Relaxed point defects in TeSe2SMg4 (Pmm2)

Each is one defect in a periodic cell, named by the atoms that it adds and removes. Nearby atoms may have rearranged, and its site needn't be the most stable one. Unless it was free, the lattice is the bulk crystal's, which may come from another functional.

One interstitial Mg atom (Mg49S12Se24Te12, charge +1, atomic moments summing to 0.3 μB), loosely relaxed in r2SCAN+rVV10:
97
Lattice="-8.4634 0 5.8718 8.4634 0 5.8718 0 25.7873 0" pbc="T T T"
Se 0.004 4.82 0.011
Se 0.003 8.985 0.01
Se 0.002 16.811 0.01
Se 0.003 20.976 0.011
Mg -2.116 9.037 1.475
Mg 2.118 9.037 1.477
Mg -2.116 16.759 1.475
Mg 2.118 16.759 1.477
Mg -2.116 0.004 1.822
Mg 2.272 0.004 1.806
Te -2.114 2.521 2.885
Te 2.116 2.52 2.878
Se -2.116 6.924 2.944
Se 2.114 6.922 2.947
S -2.116 10.995 2.94
S 2.118 10.996 2.939
S -2.116 14.801 2.94
S 2.119 14.8 2.939
Se -2.117 18.871 2.945
Se 2.114 18.873 2.948
Te -2.116 23.274 2.885
Te 2.117 23.277 2.879
Mg -4.233 11.007 4.284
Mg 0.002 11.007 4.284
Mg 4.233 11.01 4.287
Mg -4.233 14.789 4.284
Mg 0.002 14.789 4.284
Mg 4.233 14.786 4.287
Mg -4.228 6.895 4.39
Mg -0.004 6.896 4.389
Mg 4.225 6.917 4.392
Mg -4.228 18.901 4.392
Mg -0.004 18.9 4.391
Mg 4.225 18.879 4.393
Mg -4.227 2.581 4.608
Mg -0.003 2.58 4.611
Mg 4.184 2.626 4.632
Mg -4.228 23.214 4.609
Mg -0.004 23.217 4.613
Mg 4.185 23.17 4.632
Te -4.305 0.004 5.703
Te 0.069 0.005 5.713
Te -8.418 0.005 5.888
Te 4.186 0.004 5.892
Se -4.215 4.792 5.875
Se -0.016 4.793 5.874
Se 4.229 4.821 5.881
Se -4.233 8.975 5.873
Se 0.001 8.975 5.873
Se 4.229 8.986 5.882
S -4.232 12.898 5.864
S 0.001 12.898 5.864
S 4.232 12.898 5.869
Se -4.233 16.82 5.873
Se 0.002 16.82 5.873
Se 4.229 16.81 5.882
Se -4.215 21.004 5.877
Se -0.017 21.003 5.876
Se 4.23 20.975 5.881
Mg -6.347 12.898 7.227
Mg -2.116 12.898 7.223
Mg 2.115 12.898 7.227
Mg 6.348 12.898 7.229
Mg -2.124 0.006 7.28
Mg -6.331 4.896 7.297
Mg 2.1 4.898 7.295
Mg 6.348 4.89 7.305
Mg -2.115 4.975 7.316
Mg 2.114 9.038 7.349
Mg -2.116 9.06 7.337
Mg -2.116 16.736 7.337
Mg 2.114 16.758 7.349
Mg -2.115 20.82 7.318
Mg -6.332 20.9 7.298
Mg 2.1 20.897 7.295
Mg 6.348 20.906 7.306
Mg 1.966 0.004 7.681
Te 2.115 2.523 8.749
Te 2.115 23.273 8.748
Te -2.115 2.566 8.754
Se 2.118 6.923 8.819
Se -2.116 6.98 8.838
S -2.116 11.005 8.812
S 2.113 10.997 8.811
S -2.116 14.79 8.811
S 2.113 14.799 8.812
Se -2.116 18.816 8.839
Se 2.118 18.872 8.82
Te -2.116 23.23 8.751
Mg -2.121 0.004 10.109
Mg -0.001 11.01 10.158
Mg -0.001 14.786 10.158
Mg 0.006 6.915 10.264
Mg 0.006 18.881 10.265
Mg 0.048 2.627 10.502
Mg 0.046 23.168 10.501
S 0 12.898 11.74

S in place of one Mg atom (Mg47S13Se24Te12, charge +2), relaxed in r2SCAN+rVV10:
96
Lattice="-8.4634 0 5.8718 8.4634 0 5.8718 0 25.7873 0" pbc="T T T"
Se 0.004 8.97 0.006
Se 0.003 16.818 0.007
Te 0.07 0 0.062
Mg -2.114 9.03 1.473
Mg 2.115 9.051 1.479
Mg 2.115 16.738 1.48
Mg -2.115 16.758 1.473
S 2.109 0.002 1.629
Mg -2.202 0 1.803
Te 2.111 2.568 2.764
Te 2.109 23.219 2.762
Te -2.173 2.465 2.942
Se -2.121 6.884 2.929
S -2.116 10.981 2.941
S -2.116 14.807 2.941
Se -2.123 18.904 2.93
Te -2.174 23.324 2.943
Se 2.115 6.925 2.968
S 2.116 10.991 2.951
S 2.116 14.798 2.951
Se 2.114 18.864 2.968
Mg -4.235 11.008 4.283
Mg -0.003 11.001 4.293
Mg 4.235 11.001 4.293
Mg -4.235 14.78 4.283
Mg -0.003 14.787 4.293
Mg 4.235 14.786 4.293
Mg -4.223 6.924 4.378
Mg -0.015 6.88 4.389
Mg 4.246 6.881 4.389
Mg -4.224 18.864 4.379
Mg -0.016 18.907 4.39
Mg 4.244 18.906 4.389
Mg -0.005 2.519 4.578
Mg 4.226 2.521 4.581
Mg -4.294 2.651 4.642
Mg -4.295 23.137 4.643
Mg -0.005 23.269 4.578
Mg 4.225 23.264 4.579
Te -0.065 0 5.769
Te 4.281 -0.001 5.764
Se 0.035 4.719 5.83
Se 4.192 4.722 5.832
Se 0.033 21.069 5.83
Se 4.192 21.065 5.833
Te -4.32 0 5.942
Se -4.194 4.817 5.894
Se 8.423 4.816 5.894
Se -0.004 8.945 5.874
Se 4.236 8.945 5.874
Se -4.237 8.969 5.878
S -4.236 12.894 5.867
S -0.004 12.894 5.871
S 4.236 12.894 5.871
Se -4.237 16.818 5.879
Se -0.005 16.843 5.874
Se 4.235 16.842 5.874
Se -4.196 20.971 5.895
Se 8.421 20.972 5.895
Mg -6.349 5.028 7.212
Mg -6.348 12.894 7.234
Mg -2.12 12.894 7.231
Mg 2.116 12.894 7.226
Mg 6.352 12.894 7.231
Mg -6.351 20.762 7.213
Mg 2.113 4.848 7.311
Mg -2.055 4.851 7.303
Mg 6.283 4.853 7.302
Mg -2.118 9.03 7.345
Mg 2.116 9.017 7.342
Mg -2.118 16.758 7.345
Mg 2.115 16.771 7.343
Mg -2.056 20.937 7.303
Mg 2.111 20.94 7.311
Mg 6.282 20.936 7.304
Mg 2.108 0 7.481
Mg -2.044 0.002 7.682
Te 2.112 2.433 8.768
Te -2.067 2.465 8.818
Se -2.112 6.883 8.8
Se 2.115 6.875 8.818
S -2.116 10.981 8.812
S 2.116 10.977 8.803
S -2.116 14.807 8.812
S 2.116 14.811 8.803
Se -2.112 18.904 8.8
Se 2.114 18.912 8.818
Te -2.066 23.325 8.815
Te 2.112 23.354 8.768
Mg 0.002 11.008 10.154
Mg 0.002 14.78 10.155
Mg -0.011 6.924 10.25
Mg -0.012 18.864 10.251
Mg 0.056 2.649 10.515
Mg 0.054 23.139 10.514
S 0.004 12.894 11.738

S in place of one Mg atom (Mg47S13Se24Te12, charge -2), relaxed in r2SCAN+rVV10:
96
Lattice="-8.4634 0 5.8718 8.4634 0 5.8718 0 25.7873 0" pbc="T T T"
Se 0.034 4.893 0.196
Se -0.025 20.879 0.184
Mg 2.055 16.84 1.444
Mg 2.183 4.647 1.609
Mg 2.115 21.139 1.607
Te 2.118 2.168 2.71
Te 2.059 23.615 2.715
Te -2.11 2.388 2.907
Se -2.174 6.863 2.937
S -2.133 10.976 2.888
S 2.112 10.973 2.875
S -2.169 14.804 2.883
S 2.076 14.808 2.869
Se -2.246 18.92 2.924
Se 2.069 18.901 2.945
Te -2.158 23.382 2.901
Se 2.144 6.88 2.954
Mg -4.25 10.95 4.249
Mg -0.006 10.958 4.233
Mg 4.23 10.966 4.232
Mg -4.286 14.831 4.244
Mg -0.042 14.82 4.228
Mg 4.194 14.811 4.227
Mg -0.021 6.754 4.34
Mg -0.096 19.026 4.331
Mg -4.27 6.708 4.422
Mg 4.266 6.799 4.384
Mg 4.192 18.977 4.372
Mg -4.342 19.077 4.409
Mg 0.114 2.306 4.563
Mg 4.015 2.442 4.623
Mg 3.963 23.353 4.626
Mg 0.057 23.474 4.568
Mg -4.251 23.565 4.748
Mg -4.21 2.205 4.751
S -5.247 25.782 4.975
Se -0.03 4.668 5.786
Se -4.239 8.92 5.829
Se -0.002 8.925 5.802
Se 4.239 8.96 5.83
S -4.261 12.892 5.796
S -0.021 12.89 5.788
S 4.209 12.89 5.793
Se 4.175 16.818 5.822
Se 8.388 16.799 5.849
Se -4.302 16.865 5.819
Se -0.065 16.854 5.794
Se -0.1 21.11 5.783
Se -4.224 4.646 5.909
Se 4.167 4.761 5.878
Se 4.101 21.019 5.861
Se -4.293 21.134 5.907
Te 3.915 0.006 6.046
Te -2.696 25.777 6.065
Te 0.206 -0.001 6.307
Mg -6.375 12.889 7.175
Mg -2.139 12.888 7.163
Mg 2.093 12.888 7.17
Mg 6.318 12.889 7.182
Mg -2.103 4.749 7.299
Mg 6.284 4.712 7.335
Mg 2.038 4.897 7.264
Mg -6.346 8.94 7.325
Mg 6.333 8.949 7.341
Mg -2.112 8.961 7.301
Mg 2.111 8.99 7.299
Mg -2.176 16.816 7.291
Mg 2.047 16.787 7.29
Mg 6.27 16.83 7.332
Mg 1.974 20.884 7.251
Mg -2.172 21.03 7.297
Mg 6.219 21.068 7.315
Mg 6.291 25.78 7.365
Mg 2.439 0.002 8.489
S -2.121 10.978 8.737
S 2.101 10.988 8.749
S -2.158 14.801 8.731
S 2.064 14.791 8.744
Mg -1.621 25.782 8.716
Se -2.086 6.895 8.784
Se 2.089 6.955 8.814
Se 2.019 18.826 8.801
Se -2.159 18.881 8.776
Te 2.118 2.771 8.876
Te 2.084 23.02 8.861
Te -2.122 2.716 9.086
Te -2.175 23.07 9.08
Mg -0.014 10.968 10.116
Mg -0.05 14.807 10.11
Mg -0.004 6.811 10.293
Mg -0.074 18.961 10.281
Mg 0.104 2.653 10.694
Mg 0.06 23.103 10.664
Te -0.265 25.764 11.315
Se -0.013 8.977 11.729
S -0.031 12.889 11.676

S in place of one Mg atom (Mg47S13Se24Te12, charge +1, atomic moments summing to 0.6 μB), relaxed in r2SCAN+rVV10:
96
Lattice="-8.4634 0 5.8718 8.4634 0 5.8718 0 25.7873 0" pbc="T T T"
Se -0.003 16.809 0.017
Se -0.013 20.958 0.067
Mg -2.117 9.017 1.472
Mg 2.113 9.036 1.473
Mg -2.118 16.778 1.492
Mg 2.113 16.754 1.489
Mg 2.112 20.888 1.508
Mg -2.117 25.749 1.776
Te 2.112 23.318 2.743
Te -2.103 2.47 2.878
Se -2.12 6.886 2.926
S -2.118 10.979 2.938
S 2.114 10.986 2.944
S -2.118 14.801 2.946
Te 2.108 2.673 2.96
Se 2.113 6.929 2.951
S 2.114 14.79 2.951
Se 2.112 18.835 2.987
Se -2.127 18.901 2.952
Te -2.162 23.31 2.991
Mg -4.235 10.995 4.287
Mg -0.004 10.993 4.292
Mg 4.231 10.993 4.292
Mg -4.234 14.785 4.295
Mg -0.003 14.793 4.3
Mg 4.23 14.793 4.301
Mg -4.232 6.887 4.373
Mg -0.012 6.863 4.384
Mg 4.238 6.862 4.383
Mg -4.231 18.891 4.411
Mg -0.013 18.919 4.41
Mg 4.239 18.92 4.41
Mg -4.245 2.617 4.542
Mg 0.093 23.222 4.534
Mg 4.134 23.222 4.532
Mg -0.058 2.465 4.674
Mg 4.28 2.467 4.669
Mg -4.304 23.129 4.679
Te -4.249 0.039 5.772
Se 0.004 4.735 5.844
Se 4.223 4.735 5.844
Te -0.06 25.731 5.81
Te 4.303 25.733 5.808
Se -4.227 4.78 5.856
Se -0.006 8.945 5.869
Se 4.233 8.945 5.868
Se -4.236 8.956 5.869
S -4.235 12.884 5.869
S -0.005 12.887 5.871
S 4.232 12.887 5.871
Se -4.234 16.807 5.889
Se -0.008 16.827 5.888
Se 4.234 16.828 5.888
Se -4.225 20.953 5.941
Se 0.015 21.041 5.867
Se 4.211 21.042 5.867
S -6.338 0.526 7.153
Mg -6.351 4.959 7.246
Mg -6.35 12.894 7.237
Mg -2.119 12.896 7.236
Mg 2.114 12.894 7.233
Mg 6.347 12.896 7.236
Mg -2.106 4.843 7.288
Mg 2.114 4.842 7.285
Mg 6.334 4.846 7.287
Mg -2.119 9.017 7.344
Mg 2.114 9.012 7.339
Mg 2.113 20.928 7.313
Mg -2.076 20.965 7.331
Mg 6.303 20.965 7.329
Mg -2.119 16.777 7.365
Mg 2.113 16.777 7.357
Mg 2.121 25.757 7.492
Mg -2.115 25.744 7.633
Te -2.141 2.462 8.743
Te 2.11 2.451 8.717
Se -2.117 6.885 8.797
Se 2.114 6.884 8.799
S -2.118 10.978 8.81
S 2.114 10.976 8.805
S -2.118 14.801 8.818
S 2.114 14.8 8.813
Se -2.11 18.9 8.825
Se 2.113 18.891 8.834
Te 2.113 23.312 8.781
Te -2.073 23.312 8.859
Mg -0.004 6.886 10.243
Mg -0.001 10.995 10.159
Mg -0.001 14.786 10.167
Mg -0.006 18.893 10.283
Mg 0 2.613 10.414
Mg 0.066 23.138 10.552
Te 0.023 0.043 11.663
Se -0.011 4.779 11.725
Se -0.001 8.955 11.74
S 0 12.884 11.741

S in place of one Mg atom (Mg47S13Se24Te12, charge -1, atomic moments summing to 0.6 μB), relaxed in r2SCAN+rVV10:
96
Lattice="-8.4634 0 5.8718 8.4634 0 5.8718 0 25.7873 0" pbc="T T T"
Se 0.004 4.891 0.189
Se -0.039 20.886 0.186
Mg 2.099 8.956 1.459
Mg 2.06 16.823 1.457
Mg -2.106 25.781 1.468
Mg 2.155 4.675 1.605
Mg 2.109 21.106 1.606
Te 2.101 2.167 2.676
Te 2.066 23.611 2.679
Te -2.163 2.366 2.911
Se -2.187 6.854 2.941
S -2.145 10.971 2.899
S 2.095 10.97 2.89
S -2.167 14.808 2.898
S 2.073 14.809 2.888
Se -2.234 18.925 2.937
Te -2.196 23.409 2.915
Se 2.126 6.877 2.957
Se 2.079 18.903 2.955
Mg -0.022 10.968 4.248
Mg 4.213 10.973 4.246
Mg -0.044 14.811 4.247
Mg 4.191 14.806 4.244
Mg -0.035 6.789 4.347
Mg -4.262 10.96 4.258
Mg -4.283 14.819 4.258
Mg -0.083 18.989 4.345
Mg -4.282 6.744 4.426
Mg 4.251 6.812 4.384
Mg -4.327 19.035 4.424
Mg 4.204 18.966 4.381
Mg 0.098 2.394 4.498
Mg 0.064 23.385 4.504
Mg 4.004 2.449 4.578
Mg 3.971 23.338 4.578
Mg -4.272 2.306 4.748
Mg -4.311 23.463 4.74
S -5.197 25.778 4.988
Se -0.033 4.673 5.78
Se 4.173 4.728 5.848
Se -4.255 8.92 5.841
Se -0.018 8.925 5.82
Se 4.222 8.948 5.837
S -4.269 12.889 5.814
S -0.031 12.89 5.811
S 4.201 12.89 5.811
Se 4.183 16.832 5.835
Se -4.294 16.86 5.839
Se -0.057 16.854 5.818
Se -0.079 21.104 5.78
Se 4.131 21.054 5.842
Se -4.24 4.661 5.917
Se 8.435 8.972 5.861
Se 8.396 16.807 5.859
Se -4.285 21.117 5.918
Te 3.975 -0.001 5.979
Te -2.848 0.004 6.15
Te 0.092 -0.002 6.136
Mg 2.051 4.891 7.242
Mg -6.385 12.889 7.19
Mg -2.149 12.889 7.183
Mg 2.085 12.89 7.186
Mg 6.311 12.889 7.196
Mg 2.008 20.885 7.234
Mg -2.099 4.735 7.299
Mg 6.261 4.727 7.347
Mg -2.129 8.961 7.314
Mg 2.097 8.989 7.311
Mg 6.317 8.959 7.344
Mg -2.168 16.818 7.311
Mg 2.058 16.79 7.31
Mg 6.279 16.819 7.341
Mg -2.143 21.045 7.3
Mg 6.218 21.052 7.343
Mg 2.575 25.783 8.395
S -2.159 14.811 8.75
Te 2.063 2.702 8.832
Se -2.102 6.859 8.781
Se 2.079 6.918 8.809
S -2.137 10.968 8.752
S 2.089 10.98 8.762
S 2.067 14.8 8.761
Se -2.149 18.92 8.779
Se 2.034 18.863 8.807
Te 2.026 23.078 8.818
Mg -1.239 25.781 8.775
Te -2.124 2.602 9.03
Te -2.16 23.183 9.027
Mg -0.028 10.977 10.124
Mg -0.05 14.801 10.122
Mg -0.02 6.835 10.289
Mg -0.065 18.942 10.286
Mg 0.055 2.702 10.673
Mg 0.021 23.072 10.664
Te -0.021 25.779 11.412
S -0.039 12.889 11.69

Se in place of one Mg atom (Mg47S12Se25Te12, charge +2), relaxed in r2SCAN+rVV10:
96
Lattice="-8.4634 0 5.8718 8.4634 0 5.8718 0 25.7873 0" pbc="T T T"
Se 0.003 8.971 0.006
Se 0.003 16.817 0.007
Mg -2.114 9.034 1.473
Mg 2.115 9.053 1.477
Mg 2.115 16.736 1.478
Mg -2.114 16.754 1.473
Se 2.115 0.001 1.668
Mg -2.214 0.002 1.789
Te 2.111 2.623 2.818
Te 2.11 23.163 2.819
Te -2.157 2.47 2.922
Se -2.118 6.892 2.934
S -2.116 10.983 2.941
S 2.116 10.991 2.949
S -2.116 14.805 2.941
S 2.116 14.797 2.949
Se -2.119 18.896 2.934
Te -2.157 23.32 2.923
Se 2.115 6.93 2.967
Se 2.113 18.859 2.967
Mg -4.234 11.009 4.283
Mg -0.002 11.003 4.292
Mg 4.234 11.003 4.292
Mg -4.234 14.779 4.283
Mg -0.002 14.785 4.292
Mg 4.234 14.784 4.292
Mg -4.223 6.925 4.378
Mg -0.012 6.887 4.392
Mg 4.242 6.888 4.392
Mg -4.224 18.862 4.379
Mg -0.013 18.9 4.393
Mg 4.241 18.898 4.392
Mg -0.022 2.534 4.602
Mg 4.239 2.536 4.608
Mg -4.276 2.653 4.619
Mg -4.279 23.133 4.619
Mg -0.023 23.254 4.604
Mg 4.239 23.251 4.609
Te -0.048 0.001 5.763
Te 4.263 0.001 5.765
Se 0.027 4.735 5.846
Se 4.201 4.739 5.847
Se 4.2 21.048 5.848
Se 0.024 21.052 5.845
Te -4.24 0 5.87
Se -4.199 4.813 5.886
Se 8.428 4.814 5.887
Se -4.236 8.97 5.878
Se -0.004 8.95 5.876
Se 4.235 8.951 5.876
S -4.235 12.894 5.867
S -0.004 12.894 5.871
S 4.235 12.894 5.871
Se -4.237 16.818 5.879
Se -0.004 16.837 5.877
Se 4.235 16.836 5.877
Se -4.201 20.974 5.887
Se 8.426 20.973 5.887
Mg -6.348 5.034 7.208
Mg -6.348 12.894 7.232
Mg -2.12 12.894 7.23
Mg 2.116 12.894 7.226
Mg 6.351 12.894 7.231
Mg -6.35 20.754 7.209
Mg -2.069 4.864 7.305
Mg 2.114 4.854 7.315
Mg 6.297 4.865 7.305
Mg -2.118 9.033 7.344
Mg 2.116 9.02 7.344
Mg -2.119 16.755 7.345
Mg 2.115 16.767 7.344
Mg -2.07 20.925 7.306
Mg 2.111 20.932 7.314
Mg 6.296 20.923 7.306
Mg 2.108 0.001 7.491
Mg -2.029 0.001 7.67
Te 2.113 2.438 8.767
Te -2.087 2.471 8.801
Se -2.115 6.891 8.805
Se 2.115 6.881 8.821
S -2.117 10.982 8.812
S 2.116 10.979 8.804
S -2.117 14.805 8.813
S 2.116 14.809 8.805
Se -2.116 18.897 8.805
Se 2.114 18.906 8.821
Te -2.087 23.319 8.801
Te 2.111 23.35 8.764
Mg -0.011 6.926 10.25
Mg 0.002 11.009 10.154
Mg 0.002 14.779 10.154
Mg -0.012 18.861 10.25
Mg 0.038 2.653 10.494
Mg 0.037 23.134 10.493
Te 0.002 0 11.74
S 0.003 12.894 11.738

Se in place of one Mg atom (Mg47S12Se25Te12, charge -2), relaxed in r2SCAN+rVV10:
96
Lattice="-8.4634 0 5.8718 8.4634 0 5.8718 0 25.7873 0" pbc="T T T"
Se 0.015 4.757 0.082
Mg -2.107 4.772 1.497
Mg -2.01 21.107 1.458
Mg 2.119 4.692 1.58
Mg -1.889 0.092 1.777
S -2.108 14.842 2.799
S 2.11 14.759 2.821
Se 2.11 18.708 2.77
Se -1.99 18.919 2.827
Te 2.116 2.349 2.905
Se 2.118 6.904 2.95
S -2.119 11.011 2.85
S 2.115 10.974 2.86
Se -2.122 6.917 2.954
Te -1.945 23.376 2.997
Te -2.1 2.55 3.075
Te 2.109 21.915 3.11
Se 2.11 24.468 3.376
Mg -4.23 14.806 4.143
Mg -4.234 10.965 4.212
Mg -0.004 11.002 4.215
Mg 4.234 11.002 4.216
Mg -0.004 14.895 4.19
Mg 4.225 14.893 4.189
Mg -4.134 18.953 4.194
Mg 0.083 19.197 4.332
Mg 4.136 19.188 4.333
Mg -4.229 6.777 4.427
Mg 0.003 6.818 4.4
Mg 4.233 6.819 4.4
Mg -4.159 23.485 4.606
Mg 0.108 2.522 4.684
Mg 4.123 2.527 4.685
Mg 4.05 23.5 4.748
Mg -4.225 2.391 4.793
Mg 0.165 23.51 4.753
Se -4.128 21.034 5.604
S -4.24 12.904 5.744
S -0.01 12.947 5.747
S 4.234 12.946 5.748
Se -4.231 16.828 5.699
Se -4.228 8.965 5.831
Se -0.001 8.993 5.824
Se 4.234 8.993 5.825
Se -0.003 16.938 5.754
Se 4.221 16.933 5.755
Se 0.007 4.808 5.945
Se 4.229 4.811 5.947
Se -4.239 4.757 5.956
Se -0.054 21.138 6.02
Se 4.27 21.132 6.017
Te -8.221 25.779 6.027
Te -4.466 25.775 6.021
Te 4.333 0.147 6.107
Te -0.103 0.15 6.119
Mg -6.351 20.61 6.7
Mg -6.351 12.856 7.129
Mg -2.126 12.915 7.125
Mg 2.112 12.91 7.116
Mg 6.35 12.914 7.127
Mg -6.355 16.681 7.165
Mg 2.108 16.845 7.233
Mg -2.139 16.855 7.213
Mg 6.357 16.854 7.214
Mg -6.346 8.951 7.314
Mg -2.112 8.977 7.316
Mg 2.116 8.984 7.308
Mg 6.346 8.976 7.317
Mg -2.235 21.109 7.336
Mg -2.118 4.773 7.371
Mg 2.118 4.823 7.378
Mg 2.108 21.07 7.372
Mg -2.348 0.093 7.659
Mg 2.12 0.126 7.684
S -2.115 11.012 8.721
S 2.114 11.01 8.718
S -2.136 14.843 8.669
S 2.109 14.821 8.67
Se -2.255 18.919 8.701
Se -2.105 6.919 8.826
Se 2.118 6.943 8.842
Se 2.109 18.888 8.761
Te 2.113 23.382 8.827
Te 2.118 2.593 8.937
Te -2.292 23.377 8.877
Te -2.129 2.552 8.952
Mg -0.015 14.806 10.015
Mg 0 10.965 10.084
Mg -0.11 18.953 10.067
Mg 0.002 6.778 10.299
Mg -0.075 23.49 10.484
Mg 0.001 2.39 10.665
Se -0.112 21.035 11.477
S 0 12.904 11.616
Se -0.016 16.828 11.571
Se -0.002 8.966 11.704

Se in place of one Mg atom (Mg47S12Se25Te12, charge +1, atomic moments summing to 0.6 μB), loosely relaxed in r2SCAN+rVV10:
96
Lattice="-8.4634 0 5.8718 8.4634 0 5.8718 0 25.7873 0" pbc="T T T"
Mg 2.114 9.041 1.467
Mg 2.114 16.747 1.467
Mg -2.15 0.001 1.674
Se 2.485 -0.002 2.024
Te 2.113 2.679 2.837
Te 2.114 23.105 2.84
Se -2.111 6.891 2.929
S -2.114 10.981 2.923
S 2.115 10.995 2.933
S -2.114 14.807 2.923
S 2.115 14.793 2.933
Se -2.112 18.897 2.928
Te -2.194 2.437 2.953
Se 2.113 6.942 2.955
Se 2.113 18.846 2.955
Te -2.193 23.352 2.953
Mg -4.233 11.002 4.269
Mg -0.003 10.993 4.281
Mg 4.232 10.992 4.283
Mg -4.233 14.787 4.269
Mg -0.003 14.795 4.281
Mg 4.232 14.796 4.283
Mg -4.227 6.902 4.362
Mg -0.008 6.863 4.393
Mg 4.237 6.855 4.395
Mg -4.227 18.886 4.361
Mg -0.008 18.925 4.393
Mg 4.236 18.933 4.395
Mg -0.017 2.512 4.583
Mg 4.212 2.543 4.611
Mg 4.213 23.245 4.613
Mg -0.017 23.276 4.583
Mg -4.319 2.613 4.654
Mg -4.319 23.175 4.652
Te 0.01 0 5.774
Te 4.229 0 5.766
Se 0.016 4.734 5.844
S -4.234 12.894 5.849
Se 0.015 21.054 5.844
Te -8.417 0 5.883
Te -4.234 -0.001 5.924
Se -4.21 4.821 5.873
Se 4.218 4.752 5.882
Se 8.413 4.784 5.869
Se -4.238 8.972 5.858
Se -0.006 8.953 5.867
Se 4.233 8.95 5.867
S -0.005 12.894 5.854
S 4.234 12.894 5.855
Se -4.239 16.816 5.858
Se -0.007 16.835 5.867
Se 4.233 16.838 5.867
Se -4.211 20.967 5.872
Se 4.218 21.036 5.882
Se 8.413 21.004 5.868
Mg -6.366 5.012 7.203
Mg -6.348 12.894 7.218
Mg -2.121 12.894 7.219
Mg 2.114 12.894 7.214
Mg 6.352 12.894 7.217
Mg -6.367 20.775 7.202
Mg -2.083 4.832 7.304
Mg 2.106 4.822 7.317
Mg 6.316 4.811 7.339
Mg -2.124 9.017 7.336
Mg 2.113 9.004 7.338
Mg 6.352 9.012 7.335
Mg -2.125 16.771 7.336
Mg 2.113 16.784 7.338
Mg 6.352 16.776 7.334
Mg -2.084 20.956 7.304
Mg 2.105 20.966 7.317
Mg 6.316 20.977 7.339
Mg 2.13 0.001 7.525
Mg -1.999 0 7.64
Te -2.109 2.476 8.796
Te 2.078 2.452 8.784
Se -2.127 6.892 8.793
Se 2.103 6.884 8.81
S -2.119 10.983 8.798
S 2.115 10.981 8.79
S -2.12 14.805 8.798
S 2.115 14.807 8.79
Se -2.128 18.896 8.793
Se 2.103 18.905 8.809
Te -2.109 23.311 8.796
Te 2.078 23.337 8.783
Mg 0.001 10.997 10.144
Mg 0.001 14.792 10.143
Mg -0.025 6.879 10.246
Mg -0.025 18.909 10.245
Mg -0.001 2.539 10.54
Mg -0.001 23.25 10.539
Se 0.003 8.961 11.73
S 0.002 12.894 11.72
Se 0.002 16.827 11.73

Se in place of one Mg atom (Mg47S12Se25Te12, charge -1, atomic moments summing to 0.6 μB), relaxed in r2SCAN+rVV10:
96
Lattice="-8.4634 0 5.8718 8.4634 0 5.8718 0 25.7873 0" pbc="T T T"
Se 0.029 4.738 0.075
Mg -2.018 21.085 1.449
Mg -2.1 4.79 1.494
Mg 2.116 4.713 1.603
Mg -1.737 0.091 1.843
S -2.112 14.836 2.821
S 2.111 14.779 2.838
Se 2.111 18.784 2.801
Se -2.003 18.92 2.831
S -2.12 11.006 2.869
S 2.114 10.981 2.872
Te 2.116 2.361 2.951
Se -2.124 6.909 2.958
Se 2.116 6.908 2.957
Te -1.944 23.382 2.994
Te -2.085 2.536 3.074
Te 2.121 22.057 3.11
Se 2.125 24.619 3.402
Mg -4.234 10.972 4.23
Mg -0.004 11.004 4.228
Mg 4.231 11.004 4.228
Mg -4.232 14.803 4.17
Mg -0.005 14.866 4.202
Mg 4.227 14.866 4.202
Mg -4.144 18.935 4.207
Mg -4.231 6.798 4.434
Mg -0.001 6.846 4.404
Mg 4.235 6.847 4.404
Mg 0.052 19.114 4.36
Mg 4.17 19.117 4.359
Mg -4.22 23.412 4.519
Mg -4.284 2.461 4.703
Mg 0.093 2.535 4.727
Mg 4.14 2.538 4.727
Mg 0.186 23.472 4.732
Mg 4.049 23.477 4.745
Se -4.146 21.047 5.608
Se -4.236 16.84 5.728
Se -4.227 8.963 5.846
Se 0 8.993 5.84
Se 4.231 8.993 5.84
S -4.237 12.905 5.767
S -0.007 12.937 5.768
S 4.232 12.938 5.768
Se -0.003 16.908 5.774
Se 4.224 16.91 5.773
Se -4.261 4.739 5.947
Se -0.008 4.818 5.943
Se 4.242 4.82 5.944
Te -4.637 25.774 5.949
Se -0.059 21.117 5.981
Se 4.28 21.115 5.986
Te -8.053 25.776 5.952
Te -0.269 0.115 6.086
Te 4.497 0.123 6.094
Mg -6.352 20.626 6.75
Mg -6.351 12.869 7.145
Mg -2.123 12.908 7.144
Mg 2.112 12.904 7.137
Mg 6.347 12.908 7.144
Mg -6.353 16.714 7.208
Mg -2.139 16.832 7.232
Mg 6.36 16.831 7.231
Mg 2.117 4.88 7.347
Mg -6.348 8.969 7.321
Mg -2.111 8.987 7.329
Mg 2.115 9 7.322
Mg 6.341 8.987 7.329
Mg 2.111 16.818 7.251
Mg 2.109 21.004 7.318
Mg -2.225 21.088 7.318
Mg -2.131 4.789 7.363
Mg 2.112 0.113 7.481
Mg -2.496 0.087 7.718
S -2.116 11.006 8.741
S 2.114 11.008 8.742
S -2.13 14.837 8.693
S 2.111 14.816 8.695
Se -2.239 18.923 8.701
Te 2.112 23.387 8.683
Te 2.114 2.561 8.796
Se -2.107 6.908 8.828
Se 2.109 18.883 8.763
Te -2.146 2.536 8.943
Se 2.116 6.944 8.853
Te -2.292 23.379 8.871
Mg -0.01 14.804 10.042
Mg -0.002 10.972 10.102
Mg -0.1 18.938 10.081
Mg -0.001 6.796 10.306
Mg -0.017 23.416 10.397
Mg 0.048 2.458 10.576
Se -0.095 21.049 11.485
S -0.002 12.906 11.639
Se -0.007 16.841 11.599
Se -0.007 8.962 11.718
